Relaxed structures from a DFT study of these cases:
- Si on In's site with added H near the interface of amorphous HfO2 on amorphous In2O3
- Si on In's site near the interface of amorphous HfO2 on amorphous In2O3

They can include metastable forms and reference structures, such as a clean host or a free molecule. Learned potentials proposed many of the starting structures, and made any amorphous part.

A periodic cell (HHf40In51O158Si, charge +2), relaxed in r2SCAN:
251
Lattice="11 0 0 0 11 0 0 0 26.2338" pbc="T T T"
O 10.876 9.474 0.057
O 5.863 9.466 0.226
Hf 5.475 5.485 0.294
O 9.512 7.176 0.296
Hf 7.705 8.184 0.256
O 10.994 4.552 0.357
In 9.846 0.242 0.599
O 1.081 0.786 0.559
O 7.742 0.843 0.687
In 1.757 5.716 0.676
O 3.844 6.49 0.658
O 2.715 3.66 0.981
O 2.861 9.615 1.23
In 5.753 0.309 1.384
In 0.754 2.899 1.39
O 3.784 1.243 1.588
In 4.455 8.304 1.586
O 6.494 7.291 1.79
O 8.614 9.322 1.763
O 9.893 1.976 1.879
In 7.914 2.841 2.009
In 10.615 8.338 1.988
O 5.602 4.58 2.054
O 1.385 7.256 2.175
In 2.135 0.137 2.498
O 6.112 1.962 2.656
In 4.212 3.041 2.676
O 0.965 4.737 2.872
O 8.29 4.732 2.864
O 0.166 10.207 3.086
O 5.592 10.039 3.166
O 1.344 1.937 3.268
In 6.562 5.83 3.444
In 7.424 8.983 3.431
O 4.209 7.446 3.528
In 10.108 5.338 3.626
In 2.333 6.43 3.818
O 9.898 7.471 3.849
In 10.275 1.42 3.903
O 8.233 1.972 4.12
O 3.506 4.436 4.153
O 2.616 10.534 4.535
In 6.315 0.863 4.613
In 1.588 3.574 4.611
O 4.346 1.9 4.662
O 7.068 7.41 4.702
O 10.445 3.411 4.832
In 4.149 8.989 4.947
In 0.715 9.578 5.043
O 7.807 10.338 4.985
O 6.394 4.786 5.364
O 2.174 8.045 5.363
O 1.273 5.567 5.531
In 8.243 3.437 5.622
O 9.1 5.41 5.619
O 10.653 0.486 5.706
In 4.753 3.564 5.864
In 8.938 7.45 5.87
In 3.208 0.815 6.165
O 5.032 10.54 6.157
O 6.669 2.166 6.362
O 1.871 2.584 6.427
O 10.284 8.95 6.516
In 8.9 10.616 6.684
O 4.551 7.813 6.816
In 10.736 4.859 6.854
In 6.021 6.257 6.897
In 2.574 6.697 7.026
O 4.127 5.124 7.166
O 7.392 7.918 7.313
In 0.338 1.629 7.487
O 9.614 3.103 7.458
O 4.157 2.251 7.596
O 1.853 10.935 7.607
In 5.646 9.302 7.94
O 9.884 6.453 8.035
O 1.447 5.054 8.143
In 5.941 1.324 8.211
O 7.406 10.714 8.28
O 10.111 0.177 8.368
In 2.908 3.667 8.521
In 0.411 9.415 8.492
O 7.134 5.333 8.575
O 1.582 7.729 8.558
O 4.67 10.818 9.073
In 8.17 7.193 9.151
O 1.44 2.239 9.349
In 8.633 3.563 9.314
O 6.774 2.642 9.492
In 0.391 6.228 9.517
In 2.738 0.479 9.578
O 6.055 8.079 9.643
O 9.62 8.846 9.689
In 8.764 10.847 9.97
O 3.985 4.442 10.102
O 10.314 4.495 10.057
In 5.99 4.551 10.177
O 1.32 10.131 10.344
O 9.316 1.799 10.701
O 3.64 7.66 10.96
In 0.223 2.949 11.062
Si 5.3 7.794 11.053
O 8.425 6.818 11.161
O 3.428 1.294 11.41
O 7.632 4.079 11.395
O 0.679 7.053 11.429
O 5.66 6.26 11.536
O 1.797 4.412 11.732
In 1.95 8.723 11.681
In 9.79 8.225 11.793
In 3.598 5.593 11.86
O 8.88 10.171 12.014
O 6.587 0.566 12.139
O 5.626 8.917 12.19
In 7.836 2.194 12.252
In 4.609 0.041 12.506
O 0.776 1.759 12.746
In 8.355 5.435 12.779
In 2.818 2.705 12.904
O 10.115 4.041 12.958
In 0.493 5.599 13.044
O 4.448 4.015 13.088
In 10.41 0.075 13.223
O 0.226 9.173 13.16
O 3.055 9.574 13.227
In 7.202 9.953 13.419
O 9.722 6.916 13.504
O 3.389 6.624 13.773
O 9.243 1.671 13.886
O 7.003 2.974 14.026
H 6.277 6.919 14.152
O 3.648 1.237 14.309
O 1.578 4.024 14.302
O 7.008 5.556 14.387
O 5.305 10.174 14.395
Hf 0.02 2.782 14.574
Hf 4.167 8.39 14.611
O 6.095 7.738 14.709
O 8.74 9.256 14.737
Hf 5.524 4.095 14.766
In 2.167 10.736 14.784
O 0.756 6.419 15
O 0.4 0.672 15.128
O 7.197 0.413 15.208
Hf 10.48 8.031 15.181
Hf 2.523 5.597 15.53
O 9.576 3.706 15.648
O 1.256 8.967 15.6
Hf 8.012 2.207 15.654
O 3.655 3.915 15.843
Hf 5.042 0.582 16.01
O 3.644 9.861 16.116
O 9.185 6.52 16.245
O 5.953 2.591 16.269
Hf 7.18 6.78 16.291
O 3.475 7.302 16.26
O 5.758 5.32 16.547
O 0.899 2.62 16.557
Hf 8.22 10.155 16.569
O 9.284 0.899 16.659
O 9.955 9.075 16.984
O 7.098 8.509 17.203
Hf 9.37 4.787 17.336
Hf 2.319 8.634 17.34
Hf 0.19 0.944 17.42
O 3.589 1.185 17.387
O 1.938 5.166 17.397
O 6.263 10.898 17.44
Hf 2.654 3.17 17.581
O 8.051 3.255 17.564
Hf 6.259 4.04 17.995
O 1.344 10.371 18.008
O 0.808 7.5 18.119
O 7.612 5.715 18.184
O 4.452 3.411 18.541
O 10.687 4.537 18.741
O 8.499 10.212 18.776
O 1.563 1.758 18.893
O 10.123 1.605 19.037
Hf 10.257 8.69 19.019
Hf 6.502 9.729 19.048
O 3.332 9.099 19.067
Hf 2.988 0.216 19.293
Hf 1.311 5.884 19.363
O 5.869 7.909 19.446
O 2.182 3.948 19.604
O 3.226 6.326 19.675
O 9.007 7.382 19.779
O 4.995 10.85 19.848
Hf 0.279 3.005 20.107
O 6.141 4.553 20.063
Hf 7.145 6.482 20.247
Hf 8.929 0.606 20.387
O 10.512 10.101 20.416
Hf 4.115 3.724 20.514
O 7.217 1.852 20.555
O 0.458 7.645 20.621
Hf 4.052 7.778 20.582
O 3.669 1.753 20.778
O 7.167 10.257 20.997
O 0.336 5.025 21.139
O 2.093 10.717 21.065
O 8.495 5.194 21.228
O 9.609 2.524 21.298
Hf 5.665 0.82 21.528
O 5.485 6.729 21.568
Hf 7.491 3.539 21.793
Hf 9.92 6.633 21.849
O 1.147 2.569 21.929
Hf 0.876 9.319 21.915
O 3.217 4.738 21.986
O 7.841 7.595 21.997
O 5.402 2.889 22.121
O 2.765 8.121 22.101
O 9.15 0.215 22.351
Hf 2.517 1.091 22.701
O 10.008 8.603 22.711
O 4.277 10.943 22.697
Hf 8.019 9.585 22.879
Hf 1.319 4.484 22.998
O 0.722 0.362 23.205
Hf 10.229 1.781 23.193
O 6.496 4.808 23.169
O 0.607 6.481 23.226
Hf 6.547 6.803 23.447
O 6.761 0.319 23.496
O 8.203 2.764 23.463
Hf 4.457 4.389 23.609
O 6.144 8.835 23.599
O 3.016 2.789 23.802
O 9.161 6.297 23.899
O 1.178 8.998 23.948
O 10.763 3.633 23.954
O 4.619 6.403 24.08
Hf 2.638 7.295 24.054
O 2.509 5.226 24.474
Hf 5.006 10.285 24.514
Hf 10.459 7.878 24.744
O 2.992 0.374 24.804
O 8.543 9.023 24.82
O 9.418 1.117 24.964
O 3.57 8.872 24.964
Hf 7.45 1.734 25.061
In 9.4 4.706 25.287
O 4.963 3.862 25.502
O 6.872 6.57 25.513
O 5.453 1.1 25.559
O 1.302 7.354 25.661
Hf 1.857 9.954 25.727
In 3.512 2.184 25.855
O 7.861 3.529 26.131

A periodic cell (HHf40In51O158Si, charge +4), relaxed in HSE06:
251
Lattice="11 0 0 0 11 0 0 0 26.2338" pbc="T T T"
O 10.882 9.52 0.035
Hf 5.37 5.525 0.198
Hf 7.716 8.205 0.296
O 5.799 9.512 0.286
O 9.504 7.234 0.351
O 1.084 0.866 0.537
O 10.927 4.568 0.482
In 9.794 0.231 0.628
O 3.752 6.541 0.61
O 7.725 0.876 0.737
In 1.684 5.746 0.787
O 2.701 3.72 0.965
O 2.783 9.768 1.121
In 0.775 2.862 1.294
In 5.744 0.397 1.408
In 4.279 8.377 1.425
O 3.815 1.349 1.61
O 8.651 9.423 1.763
O 9.922 1.974 1.862
O 6.543 7.469 1.876
In 7.979 2.871 1.992
O 5.578 4.726 2.003
In 10.652 8.445 1.96
O 1.425 7.418 2.14
In 2.151 0.218 2.458
O 6.155 2.099 2.642
In 4.262 3.139 2.669
O 1.087 4.949 2.918
O 8.319 4.722 2.98
O 0.209 10.295 3.111
O 1.379 2.042 3.228
O 5.639 10.276 3.286
In 6.614 5.91 3.374
O 4.144 7.656 3.41
In 7.354 9.084 3.359
In 10.165 5.403 3.581
In 2.326 6.601 3.801
O 9.981 7.506 3.785
In 10.349 1.484 3.874
O 8.316 2.002 4.109
O 3.585 4.489 4.174
O 2.668 10.641 4.522
In 6.423 0.972 4.566
In 1.649 3.67 4.583
O 7.106 7.494 4.641
O 4.452 1.962 4.682
O 10.493 3.525 4.729
In 4.196 9.121 4.884
In 0.795 9.688 5.047
O 7.837 10.335 5.032
O 6.497 4.892 5.33
O 2.216 8.141 5.387
In 8.363 3.588 5.499
O 1.419 5.63 5.581
O 10.704 0.561 5.689
O 9.236 5.575 5.704
In 8.957 7.622 5.662
In 4.861 3.659 5.807
In 3.259 0.914 6.136
O 6.803 2.293 6.295
O 5.044 10.617 6.262
O 1.924 2.638 6.392
O 10.366 8.996 6.512
O 4.676 7.843 6.607
In 8.975 10.68 6.67
In 10.856 5.059 6.919
In 6.156 6.331 6.883
In 2.788 6.687 6.918
O 4.31 5.16 7.208
O 7.537 7.966 7.297
In 0.38 1.717 7.436
O 9.762 3.248 7.404
O 4.247 2.31 7.55
O 1.891 10.973 7.603
In 5.744 9.341 7.83
In 6.065 1.433 8.05
O 1.647 5.131 8.159
O 10.17 0.269 8.334
O 10.286 6.576 8.277
O 7.439 10.785 8.293
In 3.029 3.68 8.511
O 7.319 5.39 8.546
O 1.907 7.81 8.543
In 0.416 9.395 8.475
In 8.448 7.209 9.027
O 4.748 10.98 9.138
In 8.718 3.578 9.229
H 2.586 8.024 9.205
O 1.492 2.3 9.344
O 5.58 7.861 9.278
O 6.835 2.727 9.432
In 2.632 0.505 9.553
O 9.677 8.982 9.629
In 0.692 5.97 9.769
In 8.865 10.98 9.961
O 4.074 4.39 10.148
O 10.312 4.453 10.123
In 6.06 4.639 10.06
O 1.435 9.993 10.304
O 9.347 1.914 10.664
Si 5.107 7.844 10.819
O 3.462 7.591 10.945
O 8.093 7.292 11.036
In 0.297 2.896 11.115
In 5.217 0.207 11.158
O 3.455 1.163 11.407
O 0.534 7.177 11.423
O 7.555 4.385 11.491
O 1.607 4.754 11.518
O 5.574 6.404 11.524
O 5.592 9.208 11.57
In 9.757 8.287 11.727
In 3.582 5.418 11.937
In 1.932 8.733 11.856
O 8.971 10.236 11.963
O 6.849 0.873 12.101
In 8.17 2.62 12.384
O 0.885 1.585 12.746
In 7.53 6.126 12.655
O 10.175 3.696 12.9
In 0.117 5.53 12.928
In 2.962 2.304 13.12
O 4.407 3.797 13.11
O 0.249 9.088 13.217
In 7.308 10.239 13.32
O 9.449 6.891 13.379
O 3.155 9.217 13.447
In 10.387 10.937 13.404
O 3.537 6.32 13.892
O 6.149 8.505 13.876
O 9.201 1.533 13.96
O 7.103 3.171 14.165
O 1.605 3.863 14.176
O 6.548 5.858 14.459
O 3.682 0.999 14.583
Hf 0.073 2.636 14.57
O 8.886 9.423 14.637
Hf 4.225 8.072 14.689
Hf 5.443 4.101 14.834
O 0.65 6.316 14.794
In 2.217 10.483 14.839
O 6.917 0.27 15.134
O 0.482 0.55 15.148
Hf 10.42 7.966 15.141
O 6.289 8.409 15.322
Hf 2.37 5.432 15.481
Hf 7.967 2.095 15.673
O 9.613 3.53 15.669
O 1.209 8.813 15.681
O 3.593 3.833 15.873
O 3.834 9.686 16.065
Hf 4.926 0.602 16.236
O 9.096 6.371 16.163
O 5.904 2.503 16.302
O 3.361 7.119 16.297
Hf 7.126 6.681 16.378
Hf 8.114 9.991 16.538
O 9.206 0.712 16.613
O 0.913 2.488 16.57
O 5.732 5.208 16.659
O 9.852 8.893 16.939
Hf 9.357 4.66 17.313
Hf 0.143 0.845 17.437
O 1.784 5.034 17.359
Hf 2.295 8.513 17.401
O 8.036 3.136 17.529
O 7.215 8.334 17.476
O 6.299 10.783 17.482
O 3.586 1.087 17.59
Hf 2.584 3.107 17.655
O 1.369 10.314 17.943
Hf 6.266 3.923 18.064
O 0.767 7.419 18.125
O 7.632 5.575 18.219
O 4.419 3.355 18.548
O 10.628 4.431 18.763
O 8.523 10.134 18.787
O 1.5 1.658 18.935
O 10.07 1.527 19.034
Hf 10.153 8.571 18.994
Hf 6.53 9.628 19.113
O 3.197 9.016 19.188
Hf 2.917 0.112 19.429
Hf 1.249 5.78 19.368
O 5.807 7.833 19.532
O 2.146 3.861 19.612
O 3.161 6.263 19.61
O 8.952 7.282 19.831
O 4.965 10.715 19.895
Hf 0.228 2.91 20.146
O 6.115 4.465 20.092
Hf 7.107 6.397 20.297
Hf 8.941 0.522 20.424
O 10.53 9.959 20.369
Hf 4.101 3.612 20.524
O 7.213 1.765 20.579
O 0.405 7.482 20.595
Hf 4.014 7.636 20.611
O 3.647 1.654 20.798
O 7.203 10.202 21.026
O 0.307 4.908 21.147
O 1.964 10.68 21.231
O 9.592 2.426 21.327
O 8.455 5.109 21.266
Hf 5.65 0.735 21.546
O 5.45 6.621 21.639
Hf 7.469 3.453 21.827
Hf 0.854 9.084 21.846
O 3.21 4.679 21.94
Hf 9.876 6.526 21.884
O 1.096 2.446 21.979
O 7.81 7.525 22.03
O 5.389 2.821 22.12
O 2.725 7.992 22.118
O 9.277 0.106 22.381
O 9.99 8.504 22.691
O 4.265 10.888 22.724
Hf 2.508 1.055 22.814
Hf 8.023 9.536 22.909
Hf 1.32 4.429 22.994
O 6.494 4.751 23.205
O 0.572 6.419 23.195
Hf 10.239 1.735 23.276
O 6.768 0.278 23.489
O 8.23 2.724 23.488
Hf 6.563 6.753 23.5
Hf 4.441 4.381 23.575
O 6.159 8.788 23.657
O 0.832 0.519 23.766
O 3.012 2.805 23.797
O 1.136 8.964 23.913
O 10.779 3.608 24.006
O 9.129 6.257 23.956
Hf 2.609 7.275 24.119
O 4.653 6.359 24.205
O 2.536 5.211 24.399
Hf 5.027 10.283 24.549
Hf 10.434 7.855 24.759
O 8.554 9.011 24.833
O 3.155 0.443 24.85
O 9.372 1.077 25.007
O 3.504 8.911 24.962
Hf 7.445 1.742 25.092
In 9.425 4.665 25.3
O 4.969 3.844 25.475
O 5.5 1.112 25.574
O 6.867 6.584 25.587
O 1.208 7.223 25.628
Hf 1.775 10.148 25.566
In 3.558 2.247 25.87
O 7.902 3.519 26.146

A periodic cell (HHf40In51O158Si, charge +2), relaxed in HSE06:
251
Lattice="11 0 0 0 11 0 0 0 26.2338" pbc="T T T"
O 10.905 9.523 0.053
Hf 5.354 5.557 0.186
O 9.515 7.244 0.346
Hf 7.73 8.233 0.283
O 5.824 9.524 0.268
O 10.964 4.568 0.403
In 9.827 0.249 0.618
O 1.102 0.872 0.557
O 3.758 6.591 0.64
O 7.741 0.889 0.727
In 1.684 5.762 0.796
O 2.716 3.735 0.986
O 2.8 9.729 1.154
In 5.748 0.414 1.382
In 0.775 2.906 1.357
In 4.354 8.399 1.513
O 3.801 1.342 1.594
O 8.662 9.438 1.746
O 9.934 1.984 1.864
O 6.549 7.509 1.894
In 7.98 2.87 1.981
O 5.554 4.768 2.002
In 10.643 8.435 1.984
O 1.388 7.345 2.229
In 2.151 0.206 2.47
O 6.127 2.129 2.603
In 4.229 3.164 2.646
O 0.99 4.831 2.874
O 8.282 4.698 3.055
O 0.212 10.262 3.13
O 5.64 10.26 3.216
O 1.363 2.008 3.266
In 6.586 5.951 3.382
In 7.394 9.092 3.374
O 4.177 7.643 3.489
In 10.152 5.417 3.627
O 9.854 7.498 3.766
In 10.322 1.448 3.888
In 2.359 6.541 3.86
O 8.291 1.97 4.042
O 3.488 4.552 4.139
In 6.367 0.967 4.501
O 2.662 10.607 4.524
O 4.365 2.025 4.608
In 1.58 3.654 4.609
O 7.061 7.528 4.698
O 10.433 3.484 4.769
In 4.187 9.107 4.972
O 7.851 10.384 4.957
In 0.791 9.665 5.085
O 6.399 4.948 5.296
In 8.293 3.602 5.39
O 2.226 8.114 5.415
O 1.28 5.626 5.553
O 10.706 0.531 5.702
O 9.175 5.533 5.697
In 8.915 7.571 5.736
In 4.765 3.724 5.766
In 3.213 0.935 6.108
O 6.725 2.388 6.146
O 5.054 10.702 6.193
O 1.846 2.606 6.399
O 10.316 8.947 6.48
In 8.984 10.64 6.639
O 4.645 7.952 6.801
In 6.076 6.351 6.859
In 10.764 4.934 6.95
In 2.619 6.738 7.047
O 4.214 5.254 7.164
O 4.239 2.397 7.444
O 7.443 7.916 7.403
In 0.355 1.643 7.516
O 9.672 3.141 7.468
O 1.91 10.948 7.593
In 6.043 1.386 7.792
In 5.711 9.381 7.95
O 1.56 5.029 8.132
O 7.425 10.793 8.051
O 10.13 6.468 8.232
O 10.172 0.15 8.372
In 2.966 3.63 8.515
O 7.222 5.322 8.541
O 1.698 7.699 8.617
In 0.439 9.323 8.558
O 4.767 0.073 9.012
In 8.402 7.146 9.1
In 8.707 3.51 9.349
O 1.514 2.212 9.352
O 6.657 2.514 9.476
In 2.71 0.407 9.567
In 0.676 6.07 9.704
O 9.666 8.906 9.705
O 5.696 8.289 9.834
In 6.018 4.583 10.048
In 8.833 10.878 10.009
O 4.048 4.277 10.145
O 10.383 4.426 10.08
H 6.489 9.535 10.356
O 1.44 10.018 10.378
O 9.334 1.865 10.657
O 6.884 10.36 10.733
In 5.62 1.084 10.785
In 0.366 2.908 11.115
O 8.126 7.219 11.111
O 3.651 1.226 11.266
O 7.665 4.261 11.332
O 3.573 7.453 11.309
Si 5.201 7.73 11.271
O 1.638 4.753 11.509
O 5.668 6.155 11.527
O 0.528 7.164 11.456
In 9.757 8.284 11.822
In 1.945 8.69 11.852
In 3.59 5.323 11.979
O 8.991 10.251 12.123
O 6.69 1.228 12.494
In 8.284 2.609 12.465
O 5.669 8.595 12.612
In 7.686 5.933 12.653
O 1.059 1.72 12.762
O 10.194 3.709 12.892
In 3.092 2.183 13.021
In 0.223 5.521 12.967
O 4.483 3.692 13.063
In 7.058 10.239 13.097
O 0.244 9.044 13.3
O 9.514 6.803 13.414
O 3.125 9.182 13.471
In 10.185 10.764 13.738
O 9.29 1.582 14.035
O 3.824 6.133 14.011
O 7.231 3.335 14.229
O 1.565 4.024 14.223
O 6.638 5.861 14.402
O 3.692 0.979 14.583
Hf 0.155 2.655 14.556
Hf 4.381 8.065 14.629
O 8.846 9.307 14.673
Hf 5.459 4.168 14.794
O 0.766 6.412 14.809
In 2.226 10.453 14.801
O 6.93 0.235 15.081
O 0.52 0.561 15.161
Hf 10.444 7.925 15.194
O 6.204 8.34 15.299
Hf 2.446 5.463 15.503
Hf 7.987 2.123 15.672
O 9.687 3.541 15.716
O 1.177 8.881 15.751
O 3.618 3.816 15.88
O 3.849 9.722 16.065
Hf 4.944 0.597 16.201
O 9.108 6.424 16.177
O 3.385 7.194 16.249
O 5.921 2.529 16.263
Hf 7.086 6.799 16.295
Hf 8.083 9.977 16.503
O 9.211 0.693 16.597
O 0.972 2.475 16.564
O 5.735 5.285 16.617
O 9.884 8.955 16.974
Hf 9.351 4.71 17.303
Hf 0.159 0.847 17.425
O 1.856 5.058 17.389
Hf 2.346 8.558 17.363
O 8.033 3.173 17.522
O 6.317 10.79 17.47
O 3.629 1.105 17.599
Hf 2.619 3.11 17.639
O 7.327 8.353 17.562
Hf 6.266 3.982 18.017
O 1.399 10.348 17.984
O 0.808 7.447 18.131
O 7.618 5.611 18.231
O 4.443 3.387 18.547
O 10.648 4.466 18.745
O 8.544 10.184 18.825
O 1.516 1.677 18.939
O 10.085 1.556 19.022
Hf 10.183 8.6 18.985
Hf 6.568 9.651 19.105
O 3.223 9.024 19.198
Hf 2.939 0.13 19.41
Hf 1.284 5.803 19.351
O 2.164 3.872 19.621
O 3.207 6.25 19.645
O 5.83 7.861 19.555
O 9.02 7.271 19.851
O 4.987 10.742 19.887
Hf 0.249 2.938 20.124
O 6.136 4.481 20.083
Hf 7.139 6.408 20.253
Hf 8.961 0.545 20.415
O 10.559 9.983 20.378
Hf 4.115 3.647 20.515
O 7.233 1.784 20.592
O 0.454 7.51 20.611
Hf 4.04 7.654 20.618
O 3.674 1.681 20.795
O 7.205 10.227 21.042
O 0.324 4.94 21.144
O 1.998 10.697 21.235
O 9.615 2.454 21.319
O 8.459 5.136 21.283
Hf 5.657 0.758 21.527
O 5.48 6.617 21.645
Hf 7.477 3.475 21.822
Hf 0.878 9.111 21.848
Hf 9.893 6.558 21.863
O 1.115 2.469 21.97
O 3.221 4.691 21.956
O 7.83 7.561 22.018
O 5.402 2.85 22.122
O 2.757 8.008 22.137
O 9.289 0.127 22.377
O 10.013 8.527 22.696
O 4.29 10.916 22.728
Hf 2.52 1.07 22.807
Hf 8.039 9.554 22.9
Hf 1.329 4.453 22.986
O 6.513 4.752 23.237
O 0.575 6.437 23.219
Hf 10.258 1.753 23.257
O 6.793 0.286 23.509
O 8.242 2.736 23.482
Hf 6.596 6.758 23.483
Hf 4.457 4.389 23.578
O 0.84 0.533 23.741
O 6.18 8.793 23.663
O 3.026 2.812 23.808
O 9.117 6.283 23.948
O 1.156 8.978 23.924
O 10.778 3.629 23.972
Hf 2.631 7.289 24.126
O 4.675 6.366 24.218
O 2.545 5.227 24.406
Hf 5.047 10.292 24.545
Hf 10.453 7.867 24.758
O 8.581 9.034 24.834
O 3.157 0.44 24.857
O 9.396 1.098 25.002
O 3.528 8.923 24.956
Hf 7.463 1.744 25.079
In 9.427 4.673 25.27
O 4.957 3.861 25.488
O 5.505 1.133 25.564
O 6.871 6.605 25.598
Hf 1.808 10.128 25.596
O 1.236 7.264 25.652
In 3.546 2.251 25.87
O 7.915 3.53 26.142

A periodic cell (HHf40In51O158Si, charge +2), relaxed in HSE06:
251
Lattice="11 0 0 0 11 0 0 0 26.2338" pbc="T T T"
O 10.906 9.527 0.059
Hf 5.383 5.564 0.195
O 9.515 7.237 0.325
Hf 7.726 8.243 0.266
O 5.836 9.531 0.263
O 10.973 4.573 0.42
In 9.838 0.261 0.6
O 1.106 0.863 0.57
O 3.775 6.588 0.628
O 7.751 0.892 0.719
In 1.704 5.76 0.761
O 2.72 3.73 0.981
O 2.811 9.712 1.171
In 5.755 0.413 1.375
In 0.787 2.907 1.379
In 4.374 8.39 1.52
O 3.802 1.333 1.59
O 8.662 9.412 1.747
O 9.948 1.978 1.868
O 6.536 7.475 1.864
In 7.993 2.858 1.984
O 5.557 4.748 2.001
In 10.645 8.411 1.976
O 1.387 7.313 2.219
In 2.164 0.189 2.484
O 6.138 2.118 2.603
In 4.234 3.142 2.645
O 1.022 4.798 2.893
O 8.301 4.682 3.054
O 0.214 10.235 3.139
O 5.636 10.237 3.194
O 1.374 1.979 3.283
In 6.597 5.92 3.376
In 7.382 9.072 3.355
O 4.18 7.603 3.484
In 10.177 5.37 3.639
In 2.357 6.494 3.848
O 9.877 7.45 3.757
In 10.329 1.402 3.886
O 8.3 1.936 4.039
O 3.501 4.508 4.151
In 6.373 0.938 4.491
O 2.665 10.56 4.528
O 4.373 1.972 4.596
In 1.591 3.612 4.638
O 7.067 7.504 4.67
O 10.444 3.439 4.758
O 7.849 10.353 4.941
In 4.188 9.052 4.979
In 0.796 9.612 5.086
O 6.424 4.917 5.292
In 8.323 3.555 5.41
O 2.22 8.059 5.402
O 1.284 5.572 5.571
O 10.703 0.477 5.707
O 9.201 5.49 5.737
In 8.912 7.524 5.693
In 4.8 3.674 5.75
In 3.231 0.874 6.106
O 6.739 2.35 6.145
O 5.064 10.635 6.198
O 1.844 2.55 6.436
O 10.303 8.885 6.472
In 8.978 10.582 6.624
O 4.639 7.894 6.786
In 6.063 6.301 6.867
In 10.78 4.882 7.007
In 2.638 6.677 7.034
O 4.231 5.187 7.162
O 4.261 2.325 7.388
O 9.667 3.061 7.439
O 7.438 7.871 7.39
In 0.355 1.543 7.527
O 1.919 10.865 7.589
In 6.053 1.343 7.79
In 5.694 9.327 7.982
O 1.6 4.975 8.138
O 7.443 10.76 8.052
O 10.21 6.451 8.272
O 10.183 0.026 8.38
In 2.939 3.499 8.453
O 7.218 5.278 8.539
O 1.721 7.647 8.6
In 0.4 9.199 8.566
O 4.764 0.038 8.997
In 8.437 7.043 9.02
In 8.705 3.412 9.331
O 1.513 2.084 9.363
O 6.68 2.394 9.506
In 2.686 0.265 9.575
O 9.614 8.783 9.731
In 0.793 5.997 9.761
O 5.363 8.16 9.772
O 10.419 4.343 9.948
In 5.989 4.486 10.038
In 8.793 10.808 9.974
O 4.045 3.928 10.115
O 1.38 9.905 10.424
O 9.345 1.775 10.642
H 3.875 7.403 10.568
O 6.876 10.053 10.616
In 5.643 0.867 10.788
O 7.659 7.5 10.986
Si 6.347 8.54 10.986
In 0.352 2.864 11.072
O 3.136 7.067 11.112
O 7.782 4.242 11.221
O 3.668 0.883 11.331
O 1.575 4.651 11.497
O 0.371 7.086 11.48
O 5.577 5.794 11.602
In 9.654 8.248 11.83
In 3.597 5.089 11.885
In 1.887 8.55 11.89
O 9.031 10.245 12.098
O 6.781 1.113 12.439
In 8.274 2.61 12.437
In 7.414 5.84 12.605
O 5.939 8.698 12.583
O 0.985 1.582 12.739
O 10.191 3.612 12.838
In 3.084 1.933 12.985
In 0.088 5.471 12.953
O 4.405 3.452 13.094
O 9.242 6.688 13.173
O 0.185 9.009 13.322
In 7.244 10.295 13.392
In 10.484 10.963 13.406
O 3.184 8.947 13.479
O 9.253 1.552 14.03
O 3.762 5.835 13.956
O 7.191 3.546 14.165
O 1.428 4.057 14.247
O 6.292 6.15 14.348
Hf 4.614 7.7 14.272
O 3.742 0.841 14.584
Hf 0.112 2.65 14.608
O 0.613 6.468 14.744
O 8.771 9.37 14.718
Hf 5.279 4.225 14.77
In 2.336 10.304 14.85
O 0.603 0.529 15.13
O 6.932 0.388 15.191
Hf 10.42 8.079 15.226
O 6.048 8.479 15.346
Hf 2.319 5.527 15.472
Hf 7.945 2.262 15.628
O 9.661 3.654 15.655
O 1.181 8.862 15.792
O 3.525 3.872 15.881
O 3.394 7.271 16.009
O 9.039 6.548 16.114
O 5.881 2.645 16.232
Hf 4.914 0.634 16.299
Hf 7.03 6.952 16.302
O 3.719 9.932 16.448
O 9.223 0.872 16.613
O 0.917 2.5 16.581
O 5.723 5.378 16.587
Hf 8.134 10.15 16.583
O 9.923 9.116 16.994
Hf 9.33 4.821 17.264
Hf 0.157 0.85 17.448
O 1.803 5.143 17.373
Hf 2.441 8.565 17.364
O 8.02 3.289 17.473
O 7.334 8.469 17.549
O 6.338 10.904 17.541
O 3.64 1.288 17.674
Hf 2.578 3.172 17.652
Hf 6.241 4.085 17.982
O 0.786 7.49 18.135
O 1.371 10.332 18.052
O 7.603 5.715 18.204
O 4.398 3.582 18.523
O 10.603 4.527 18.725
O 8.55 10.259 18.836
O 1.488 1.71 18.943
O 10.078 1.589 19.039
Hf 10.236 8.672 19.007
Hf 6.563 9.702 19.133
O 3.216 9.034 19.239
Hf 1.249 5.864 19.347
Hf 2.92 0.161 19.398
O 5.824 7.899 19.534
O 2.123 3.923 19.616
O 3.185 6.293 19.623
O 9.033 7.341 19.839
O 4.968 10.774 19.895
Hf 0.221 2.992 20.113
O 6.157 4.525 20.068
Hf 7.152 6.459 20.24
Hf 8.95 0.601 20.433
O 10.553 10.04 20.42
Hf 4.104 3.711 20.501
O 7.221 1.826 20.597
O 0.462 7.574 20.624
Hf 4.034 7.677 20.618
O 3.674 1.741 20.77
O 0.299 4.999 21.14
O 7.195 10.271 21.051
O 2.011 10.745 21.229
O 9.594 2.517 21.323
O 8.457 5.193 21.281
Hf 5.637 0.813 21.519
O 5.496 6.649 21.627
Hf 7.474 3.525 21.815
Hf 9.892 6.614 21.863
Hf 0.888 9.168 21.868
O 1.102 2.526 21.96
O 3.214 4.744 21.952
O 7.836 7.614 22.013
O 5.392 2.905 22.109
O 2.767 8.047 22.144
O 9.268 0.183 22.393
O 10.02 8.577 22.71
O 4.286 10.971 22.734
Hf 2.505 1.116 22.801
Hf 8.039 9.599 22.909
Hf 1.318 4.5 22.979
O 6.511 4.786 23.236
O 0.581 6.484 23.219
Hf 10.249 1.808 23.255
O 6.79 0.32 23.522
O 8.225 2.771 23.48
Hf 6.594 6.791 23.465
Hf 4.455 4.419 23.574
O 0.822 0.569 23.7
O 6.181 8.827 23.661
O 3.029 2.843 23.803
O 9.125 6.318 23.938
O 1.171 9.015 23.935
O 10.77 3.683 23.974
Hf 2.643 7.318 24.123
O 4.67 6.399 24.194
O 2.537 5.253 24.412
Hf 5.047 10.323 24.539
Hf 10.462 7.896 24.754
O 8.585 9.069 24.841
O 3.138 0.46 24.86
O 9.405 1.149 25.005
O 3.542 8.944 24.964
Hf 7.465 1.776 25.078
In 9.428 4.725 25.295
O 4.961 3.885 25.481
O 5.503 1.156 25.571
O 6.879 6.618 25.574
Hf 1.826 10.127 25.625
O 1.248 7.295 25.653
In 3.554 2.266 25.865
O 7.917 3.56 26.154
